Relaxed surfaces of WCa5CdO6F6 (P1)

Miller indices refer to the conventional cell with roughly a = 6.4 Å, b = 6.4 Å, c = 6.4 Å, alpha = 98.4°, beta = 98.4°, gamma = 98.4°. A slab's termination, or an adsorbate's site, needn't be the most stable one. Unless it was free, the lattice is the bulk crystal's, which may come from another functional.

A (111) slab (20 Ca, 4 Cd, 24 F, 24 O and 4 W atoms), relaxed in r2SCAN with the first 32 atoms held:
76
Lattice="9.7377 0 0 -4.8295 8.4746 0 0 0 26.5759" pbc="T T F"
F 1.351 4.115 11.077
F -1.914 5.333 11.084
F 0.804 7.581 11.057
Ca -0.677 3.413 11.697
Cd 2.454 6.195 11.698
Ca -1.493 7.447 11.665
W 0.07 0.055 11.753
Ca 6.54 1.065 11.809
Ca 2.62 2.368 11.816
Ca 5.669 5.15 11.814
F 4.227 0.942 12.404
F 6.893 3.187 12.366
F 3.68 4.352 12.417
O 0.605 1.579 12.766
O -3.657 7.304 12.755
O 3.415 8.226 12.815
O 1.682 5.986 13.761
O -0.964 6.905 13.826
O -0.477 4.104 13.875
F 6.226 1.3 14.202
F 2.962 2.517 14.209
F 5.68 4.766 14.182
Ca 4.199 0.597 14.823
Cd 7.33 3.38 14.824
Ca 3.383 4.632 14.791
Ca 0.808 2.335 14.939
W 0.116 5.714 14.878
Ca -3.151 6.724 14.934
Ca 2.666 8.027 14.942
F 2.031 0.371 15.492
F 8.556 1.537 15.542
F 4.273 6.6 15.529
O 6.547 3.245 7.624
O 4.413 1.246 7.691
O 3.796 4.05 7.656
F 0.756 1.863 7.935
F -3.54 6.981 8.004
F 3.005 8.173 7.953
W 4.959 2.873 8.516
Cd 2.461 0.56 8.61
Ca 8.214 1.813 8.551
Ca 4.165 6.219 8.583
Ca 0.874 8.089 8.745
Ca 1.754 3.743 8.756
Ca -2.399 5.176 8.753
F 1.914 5.968 9.041
F -0.627 3.843 9.171
F -1.117 7.115 9.177
O 6.093 1.65 9.665
O 3.347 2.495 9.728
O 5.416 4.423 9.683
O 1.63 0.26 10.65
O 8.769 1.278 10.706
O 4.328 6.932 10.754
O 1.188 4.448 15.888
O 0.704 7.206 15.914
O -1.447 5.478 15.969
O 4.532 1.263 16.931
O 6.579 3.273 16.889
O 3.873 4.086 16.943
F 0.804 1.83 17.46
F -3.525 7.071 17.486
F 3.093 8.211 17.476
Cd 2.638 0.577 17.811
Ca 8.182 1.955 17.82
Ca 4.182 6.139 17.841
Ca 1.728 3.88 18.032
W 5.006 2.924 18.111
Ca -2.208 5.254 18.079
Ca 0.869 8.021 18.064
F -0.572 3.836 18.637
F 2.066 6.013 18.65
F -1.14 7.242 18.719
O 6.171 1.721 18.946
O 3.398 2.466 18.954
O 5.46 4.498 18.98

A (011) slab (15 Ca, 3 Cd, 18 F, 18 O and 3 W atoms), relaxed in r2SCAN with the first 20 atoms held:
57
Lattice="6.4291 0 0 0.0594 9.7539 0 0 0 28.383" pbc="T T F"
Ca 1.636 8.984 11.799
Cd 6.457 5.587 12.547
F 1.272 1.267 12.647
O 4.219 5.927 12.707
Ca 5.608 2.318 13.134
O 3.336 3.257 13.134
F 0.257 7.793 13.249
Ca 4.54 8.098 13.754
O 1.706 5.376 13.972
F 2.475 9.019 14.07
W 3.553 4.825 14.222
F 4.684 0.655 14.281
O 5.384 4.305 14.417
Ca 2.62 1.544 14.666
F 0.477 1.951 15.15
O 3.742 6.435 15.269
Ca 1.514 7.396 15.265
O 2.973 3.77 15.7
F 5.851 8.43 15.736
Ca 0.642 4.096 15.911
F 1.011 8.527 7.512
Cd 0.834 0.62 8.591
O 5.054 1.077 8.693
F 1.056 2.755 9.129
Ca 0.045 7.382 9.053
O 4.329 8.112 9.087
Ca 5.387 3.153 9.728
O 2.567 0.472 9.936
F 5.676 5.51 9.935
F 3.405 4.23 10.043
W 4.46 9.709 10.072
O 6.334 9.189 10.386
Ca 3.666 6.451 10.585
F 1.471 6.818 10.848
Ca 2.413 2.549 11.095
O 4.614 1.576 11.214
F 0.31 3.6 11.62
O 3.926 8.634 11.627
Cd 5.484 0.71 16.604
O 3.293 1.058 16.801
F 0.377 6.122 16.776
O 2.46 8.145 17.202
Ca 4.707 7.158 17.27
F 5.702 2.981 17.551
Ca 3.512 3.205 17.807
O 0.727 0.479 18.044
F 1.487 4.181 18.336
F 3.742 5.474 18.376
W 2.7 9.697 18.372
O 4.497 9.175 18.536
Ca 1.742 6.521 18.635
O 2.739 1.58 19.309
Ca 0.644 2.363 19.3
F 6.111 6.953 19.274
O 2.078 8.608 19.749
Ca 6.257 9.079 19.897
F 6.107 1.272 20.855

A (001) slab (10 Ca, 2 Cd, 12 F, 12 O and 2 W atoms), relaxed in r2SCAN with the first 14 atoms held:
38
Lattice="6.4291 0 0 -0.9347 6.3716 0 0 0 26.8763" pbc="T T F"
Ca 0.114 2.675 11.121
F 2.206 1.558 11.427
O 3.908 5.441 12.143
Ca 1.577 5.826 12.094
Ca 3.555 3.073 12.79
F 1.412 3.696 12.897
F 5.618 2.145 13.07
F 3.351 0.947 13.806
F 0.198 5.853 13.97
Ca 5.415 0.04 14.16
O 4.159 4.078 14.761
Cd -0.031 3.714 14.858
F 0.298 1.573 15.459
Ca 2.389 0.479 15.766
F 4.58 1.978 7.525
F 2.074 0.425 7.729
Ca -0.05 0.972 7.973
O 5.137 5.159 8.524
Cd 0.878 4.867 8.788
F 1.201 2.678 8.997
Ca 3.406 1.6 9.318
O 2.627 5.578 9.827
O 5.629 0.819 10.13
W 4.455 5.267 10.314
O 4.236 3.382 10.529
O -0.116 4.979 10.881
O 1.64 4.507 16.089
O 3.709 6.118 16.408
W 3.524 4.232 16.618
O 3.271 2.309 16.757
O 5.337 3.912 17.114
Ca 5.533 1.562 17.532
F 1.308 0.46 17.893
Ca 0.673 4.666 18.193
O 2.914 4.309 18.405
Ca 2.594 2.125 18.905
F 0.488 2.709 19.154
F 4.4 1.129 19.362

A (101) slab (15 Ca, 3 Cd, 18 F, 18 O and 3 W atoms), relaxed in r2SCAN with the first 19 atoms held:
57
Lattice="6.4398 0 0 0.0109 9.7933 0 0 0 28.2791" pbc="T T F"
Ca 0.127 5.696 12.446
F 1.307 1.33 12.59
O 4.187 6.018 12.589
Ca 5.694 2.419 13.099
O 3.431 3.308 13.137
F 0.299 7.846 13.196
Ca 4.614 8.277 13.705
O 1.814 5.49 13.981
F 2.53 9.155 14.016
W 3.663 4.999 14.158
F 4.829 0.732 14.267
O 5.52 4.489 14.272
Cd 2.746 1.715 14.602
F 0.58 2.09 15.071
O 3.893 6.585 15.189
Ca 1.603 7.532 15.239
O 3.128 3.953 15.669
F 5.968 8.576 15.689
Ca 0.775 4.239 15.824
F 0.99 8.55 7.478
Ca 0.953 0.688 8.468
O 5.105 1.166 8.615
Ca 0.056 7.448 9.048
F 1.104 2.81 9.11
O 4.364 8.187 9.107
Ca 5.472 3.267 9.707
O 2.687 0.557 9.905
W 4.528 0.088 10.027
F 3.483 4.347 10.018
F 5.806 5.563 10.002
O 6.432 9.361 10.245
Cd 3.734 6.63 10.549
F 1.513 6.938 10.827
Ca 2.493 2.642 11.09
O 4.741 1.663 11.162
F 0.404 3.668 11.598
O 4.023 8.816 11.617
Ca 1.72 9.108 11.747
Ca 5.645 0.825 16.499
O 3.312 1.189 16.683
F 0.398 6.238 16.679
O 2.61 8.294 17.109
Ca 4.795 7.31 17.227
F 5.799 2.991 17.478
Ca 3.629 3.404 17.754
O 0.92 0.615 18.025
F 1.571 4.332 18.239
W 2.819 0.144 18.28
F 3.826 5.628 18.376
O 4.665 9.434 18.366
Cd 1.872 6.74 18.514
O 2.947 1.741 19.25
F 6.251 7.087 19.177
Ca 0.798 2.499 19.253
O 2.244 8.776 19.637
Ca 6.416 9.226 19.79
F 6.306 1.362 20.788
